Relaxed structures: P63/mmc BN(0001) on I-42m Cu2CdSnTe4(001)

15 cells of BN(0001) on 2 of Cu2CdSnTe4(001), with [25-70] along [110]; the film is strained by −0.7% and −4.4% in the plane and −1.5% along its normal. The learned potential PET-MAD placed the film on the substrate, for up to three pairs of terminations. DFT then relaxed up to 6 Å on each side of the interface, with the rest of the substrate held and the rest of the film rigid, and the same atoms of each slab alone.

The interface (90 B, 8 Cd, 16 Cu, 90 N, 8 Sn and 32 Te atoms), relaxed in r2SCAN+rVV10:
244
Lattice="6.2137 6.2137 0 -6.2137 6.2137 0 0 0 56" pbc="T T F"
Te -1.33 1.679 7.111
Te 1.371 4.562 7.111
Cu -3.099 6.241 7.117
Cu 3.115 6.241 7.117
Te -1.33 7.892 7.111
Te 1.371 10.776 7.111
Cd -3.11 9.309 8.819
Cd 3.104 9.309 8.819
Sn -0.005 6.207 8.891
Sn -0.005 12.421 8.891
Te -1.558 4.668 10.627
Te 4.655 4.668 10.627
Te -4.664 7.753 10.628
Te 1.55 7.753 10.628
Cu 0 3.107 11.954
Cu -3.107 6.214 11.954
Cu 3.107 6.214 11.954
Cu 0 9.32 11.954
Te -1.566 1.566 13.288
Te -4.648 4.648 13.288
Te 1.566 4.648 13.288
Te -1.566 7.78 13.288
Cd 0 0 15.042
Sn -3.107 3.107 15.042
Sn 3.107 3.107 15.042
Cd 0 6.214 15.042
Te 1.566 1.566 16.796
Te -1.566 4.648 16.796
Te 4.648 4.648 16.796
Te 1.566 7.78 16.796
Cu 0 3.107 18.129
Cu -3.107 6.214 18.129
Cu 3.107 6.214 18.129
Cu 0 9.32 18.129
Te -1.541 1.541 19.463
Te -4.673 4.673 19.463
Te 1.541 4.673 19.463
Te -1.541 7.755 19.463
Sn 0 0 21.217
Cd -3.107 3.107 21.217
Cd 3.107 3.107 21.217
Sn 0 6.214 21.217
Te 1.541 1.541 22.971
Te -1.541 4.673 22.971
Te 4.673 4.673 22.971
Te 1.541 7.755 22.971
Cu 0 3.107 24.305
Cu -3.107 6.214 24.305
Cu 3.107 6.214 24.305
Cu 0 9.32 24.305
Te -1.534 1.547 25.621
Te 1.551 4.652 25.624
Te -1.541 7.766 25.623
Te 1.542 10.872 25.621
Sn -3.091 9.323 27.347
Sn 3.103 9.305 27.326
Cd -6.196 6.22 27.44
Cd -0.019 6.186 27.426
Te 4.505 4.747 29.148
Te -1.79 4.762 29.133
Te 1.775 7.609 29.101
Cu -0.005 3.132 29.224
Te -4.461 7.684 29.152
Cu 0.034 9.283 29.277
N 0.411 6.878 32.41
N 0.409 4.39 32.492
B 1.088 5.633 32.472
B -0.984 6.879 32.496
N -1.662 8.121 32.528
B 1.087 8.121 32.493
N 0.409 9.367 32.491
B 1.086 3.149 32.58
N 2.482 3.151 32.598
N -3.732 4.394 32.627
B -0.985 4.392 32.586
B 3.158 4.393 32.62
B -3.054 5.636 32.636
N -1.659 5.637 32.59
N 2.481 5.635 32.561
B 3.155 6.878 32.638
B -3.056 8.121 32.605
N 2.477 8.121 32.627
B -0.987 9.366 32.563
B 1.087 10.609 32.58
N 0.408 11.85 32.624
B -0.986 1.908 32.69
N 0.409 1.908 32.656
B -3.058 3.15 32.654
N -1.662 3.152 32.687
B 5.226 5.635 32.682
B -5.127 6.879 32.656
N -3.73 6.878 32.658
N 4.549 6.878 32.715
N -1.661 10.604 32.693
N 1.061 5.629 35.82
N -1.009 6.872 35.82
B 0.386 6.872 35.816
B -1.686 8.114 35.846
N 1.061 8.115 35.824
B 0.385 9.358 35.849
N -1.009 1.901 35.925
B 0.386 1.901 35.907
N -3.081 3.143 35.893
B -1.685 3.144 35.899
N 1.061 3.143 35.878
B 2.457 3.144 35.875
B -3.757 4.386 35.884
N -1.009 4.387 35.867
B 0.386 4.386 35.852
N 3.133 4.387 35.879
N -3.081 5.629 35.883
B -1.686 5.629 35.855
B 2.456 5.629 35.862
N 5.204 5.629 35.916
N -5.152 6.871 35.911
B -3.757 6.872 35.887
N 3.133 6.872 35.889
B 4.528 6.872 35.916
N -3.081 8.115 35.874
B 2.456 8.114 35.868
N -1.009 9.357 35.854
B -1.685 10.6 35.884
N 1.061 10.6 35.877
B 0.385 11.842 35.904
B -0.943 1.901 39.14
N 0.452 1.9 39.14
B -3.014 3.144 39.14
N -1.619 3.143 39.14
B 1.128 3.143 39.14
N 2.524 3.143 39.14
N -3.69 4.386 39.14
B -0.943 4.386 39.14
N 0.452 4.386 39.14
B 3.199 4.386 39.14
B -3.014 5.629 39.14
N -1.619 5.629 39.14
B 1.128 5.629 39.14
N 2.524 5.629 39.14
B 5.271 5.629 39.14
B -5.085 6.872 39.14
N -3.69 6.871 39.14
B -0.943 6.872 39.14
N 0.452 6.871 39.14
B 3.199 6.872 39.14
N 4.595 6.871 39.14
B -3.014 8.114 39.14
N -1.619 8.114 39.14
B 1.128 8.114 39.14
N 2.524 8.114 39.14
B -0.943 9.357 39.14
N 0.452 9.357 39.14
N -1.619 10.6 39.14
B 1.128 10.6 39.14
N 0.452 11.842 39.14
N -0.946 1.9 42.325
B 0.449 1.9 42.325
N -3.018 3.143 42.325
B -1.622 3.143 42.325
N 1.125 3.143 42.325
B 2.52 3.143 42.325
B -3.693 4.386 42.325
N -0.946 4.386 42.325
B 0.449 4.386 42.325
N 3.196 4.386 42.325
N -3.018 5.628 42.325
B -1.622 5.629 42.325
N 1.125 5.628 42.325
B 2.52 5.629 42.325
N 5.267 5.628 42.325
N -5.089 6.871 42.325
B -3.693 6.871 42.325
N -0.946 6.871 42.325
B 0.449 6.871 42.325
N 3.196 6.871 42.325
B 4.591 6.871 42.325
N -3.018 8.114 42.325
B -1.622 8.114 42.325
N 1.125 8.114 42.325
B 2.52 8.114 42.325
N -0.946 9.357 42.325
B 0.449 9.357 42.325
B -1.622 10.6 42.325
N 1.125 10.599 42.325
B 0.449 11.842 42.325
B -0.922 1.899 45.603
N 0.473 1.899 45.603
B -2.993 3.142 45.603
N -1.598 3.142 45.603
B 1.149 3.142 45.603
N 2.544 3.142 45.603
N -3.669 4.384 45.603
B -0.922 4.385 45.603
N 0.473 4.384 45.603
B 3.22 4.385 45.603
B -2.993 5.627 45.603
N -1.598 5.627 45.603
B 1.149 5.627 45.603
N 2.544 5.627 45.603
B 5.291 5.627 45.603
B -5.065 6.87 45.603
N -3.669 6.87 45.603
B -0.922 6.87 45.603
N 0.473 6.87 45.603
B 3.22 6.87 45.603
N 4.615 6.87 45.603
B -2.993 8.113 45.603
N -1.598 8.113 45.603
B 1.149 8.113 45.603
N 2.544 8.113 45.603
B -0.922 9.356 45.603
N 0.473 9.355 45.603
N -1.598 10.598 45.603
B 1.149 10.598 45.603
N 0.473 11.841 45.603
N -0.955 1.882 48.886
B 0.44 1.882 48.889
N -3.026 3.125 48.886
B -1.631 3.125 48.889
N 1.116 3.125 48.886
B 2.511 3.125 48.889
B -3.703 4.368 48.889
N -0.955 4.367 48.886
B 0.44 4.367 48.889
N 3.187 4.367 48.886
N -3.026 5.61 48.886
B -1.631 5.61 48.889
N 1.116 5.61 48.886
B 2.511 5.61 48.889
N 5.258 5.61 48.886
N -5.098 6.853 48.886
B -3.703 6.853 48.889
N -0.955 6.853 48.886
B 0.44 6.853 48.889
N 3.187 6.853 48.886
B 4.582 6.853 48.889
N -3.026 8.096 48.886
B -1.631 8.096 48.889
N 1.116 8.096 48.886
B 2.511 8.096 48.889
N -0.955 9.338 48.886
B 0.44 9.338 48.889
B -1.631 10.581 48.889
N 1.116 10.581 48.886
B 0.44 11.824 48.889

The strained slab of P63/mmc BN(0001) alone (90 B and 90 N atoms), relaxed in r2SCAN+rVV10:
180
Lattice="6.2137 6.2137 0 -6.2137 6.2137 0 0 0 30.24" pbc="T T F"
N 0.484 6.866 6.809
B 1.16 5.622 6.922
B -0.913 6.865 6.902
N -1.592 8.11 6.946
B 1.161 8.11 6.922
N 0.484 4.378 7.022
N -1.591 5.623 6.995
N 2.556 5.624 6.998
N 2.556 8.108 7.03
B -0.912 9.353 7.013
N 0.485 9.356 6.993
B -2.983 3.136 7.14
N 2.555 3.138 7.127
B -0.912 4.38 7.073
B 3.231 4.381 7.081
B 3.233 6.866 7.093
B -2.98 8.108 7.114
N -1.586 10.595 7.122
N -1.587 3.139 7.202
B 1.159 3.139 7.173
N -3.659 4.38 7.18
B -2.98 5.624 7.152
N -3.655 6.867 7.231
B 1.158 10.593 7.173
B -0.913 1.896 7.288
N 0.485 1.899 7.331
B 5.301 5.622 7.25
B -5.05 6.866 7.325
N 4.62 6.866 7.275
N 0.484 11.833 7.315
N 1.112 5.626 10.32
N -0.961 6.869 10.304
B 0.435 6.869 10.302
N 1.112 8.113 10.323
B 2.506 3.141 10.434
N -0.96 4.384 10.411
B 0.436 4.384 10.395
N 3.183 4.384 10.411
B -1.636 5.627 10.383
B 2.506 5.627 10.386
N 3.182 6.869 10.43
N -3.031 8.112 10.431
B -1.637 8.112 10.357
B 2.506 8.112 10.405
N -0.96 9.355 10.369
B 0.436 9.355 10.384
B -1.636 10.598 10.432
N -0.961 1.899 10.531
B 0.435 1.899 10.525
N -3.032 3.141 10.456
B -1.636 3.142 10.473
N 1.111 3.142 10.468
B -3.707 4.384 10.465
N -3.03 5.627 10.458
N 5.253 5.626 10.509
N -5.101 6.869 10.549
B -3.707 6.87 10.48
B 4.577 6.869 10.503
N 1.111 10.596 10.472
B 0.435 11.839 10.519
B -0.943 1.913 13.712
N 0.452 1.913 13.712
B -3.014 3.156 13.712
N -1.619 3.156 13.712
B 1.128 3.156 13.712
N 2.524 3.156 13.712
N -3.69 4.398 13.712
B -0.943 4.399 13.712
N 0.452 4.398 13.712
B 3.199 4.399 13.712
B -3.014 5.641 13.712
N -1.619 5.641 13.712
B 1.128 5.641 13.712
N 2.524 5.641 13.712
B 5.271 5.641 13.712
B -5.085 6.884 13.712
N -3.69 6.884 13.712
B -0.943 6.884 13.712
N 0.452 6.884 13.712
B 3.199 6.884 13.712
N 4.595 6.884 13.712
B -3.014 8.127 13.712
N -1.619 8.127 13.712
B 1.128 8.127 13.712
N 2.524 8.127 13.712
B -0.943 9.37 13.712
N 0.452 9.369 13.712
N -1.619 10.612 13.712
B 1.128 10.612 13.712
N 0.452 11.855 13.712
N -0.946 1.913 16.897
B 0.449 1.913 16.897
N -3.018 3.155 16.897
B -1.622 3.155 16.897
N 1.125 3.155 16.897
B 2.52 3.155 16.897
B -3.693 4.398 16.897
N -0.946 4.398 16.897
B 0.449 4.398 16.897
N 3.196 4.398 16.897
N -3.018 5.641 16.897
B -1.622 5.641 16.897
N 1.125 5.641 16.897
B 2.52 5.641 16.897
N 5.267 5.641 16.897
N -5.089 6.884 16.897
B -3.693 6.884 16.897
N -0.946 6.884 16.897
B 0.449 6.884 16.897
N 3.196 6.884 16.897
B 4.591 6.884 16.897
N -3.018 8.126 16.897
B -1.622 8.127 16.897
N 1.125 8.126 16.897
B 2.52 8.127 16.897
N -0.946 9.369 16.897
B 0.449 9.369 16.897
B -1.622 10.612 16.897
N 1.125 10.612 16.897
B 0.449 11.855 16.897
B -0.922 1.912 20.175
N 0.473 1.911 20.175
B -2.993 3.154 20.175
N -1.598 3.154 20.175
B 1.149 3.154 20.175
N 2.544 3.154 20.175
N -3.669 4.397 20.175
B -0.922 4.397 20.175
N 0.473 4.397 20.175
B 3.22 4.397 20.175
B -2.993 5.64 20.175
N -1.598 5.64 20.175
B 1.149 5.64 20.175
N 2.544 5.639 20.175
B 5.291 5.64 20.175
B -5.065 6.883 20.175
N -3.669 6.882 20.175
B -0.922 6.883 20.175
N 0.473 6.882 20.175
B 3.22 6.883 20.175
N 4.615 6.882 20.175
B -2.993 8.125 20.175
N -1.598 8.125 20.175
B 1.149 8.125 20.175
N 2.544 8.125 20.175
B -0.922 9.368 20.175
N 0.473 9.368 20.175
N -1.598 10.611 20.175
B 1.149 10.611 20.175
N 0.473 11.853 20.175
N -0.955 1.894 23.458
B 0.44 1.894 23.461
N -3.026 3.137 23.458
B -1.631 3.137 23.461
N 1.116 3.137 23.458
B 2.511 3.137 23.461
B -3.703 4.38 23.461
N -0.955 4.38 23.458
B 0.44 4.38 23.461
N 3.187 4.38 23.458
N -3.026 5.622 23.458
B -1.631 5.623 23.461
N 1.116 5.622 23.458
B 2.511 5.623 23.461
N 5.258 5.622 23.458
N -5.098 6.865 23.458
B -3.703 6.865 23.461
N -0.955 6.865 23.458
B 0.44 6.865 23.461
N 3.187 6.865 23.458
B 4.582 6.865 23.461
N -3.026 8.108 23.458
B -1.631 8.108 23.461
N 1.116 8.108 23.458
B 2.511 8.108 23.461
N -0.955 9.351 23.458
B 0.44 9.351 23.461
B -1.631 10.594 23.461
N 1.116 10.593 23.458
B 0.44 11.836 23.461
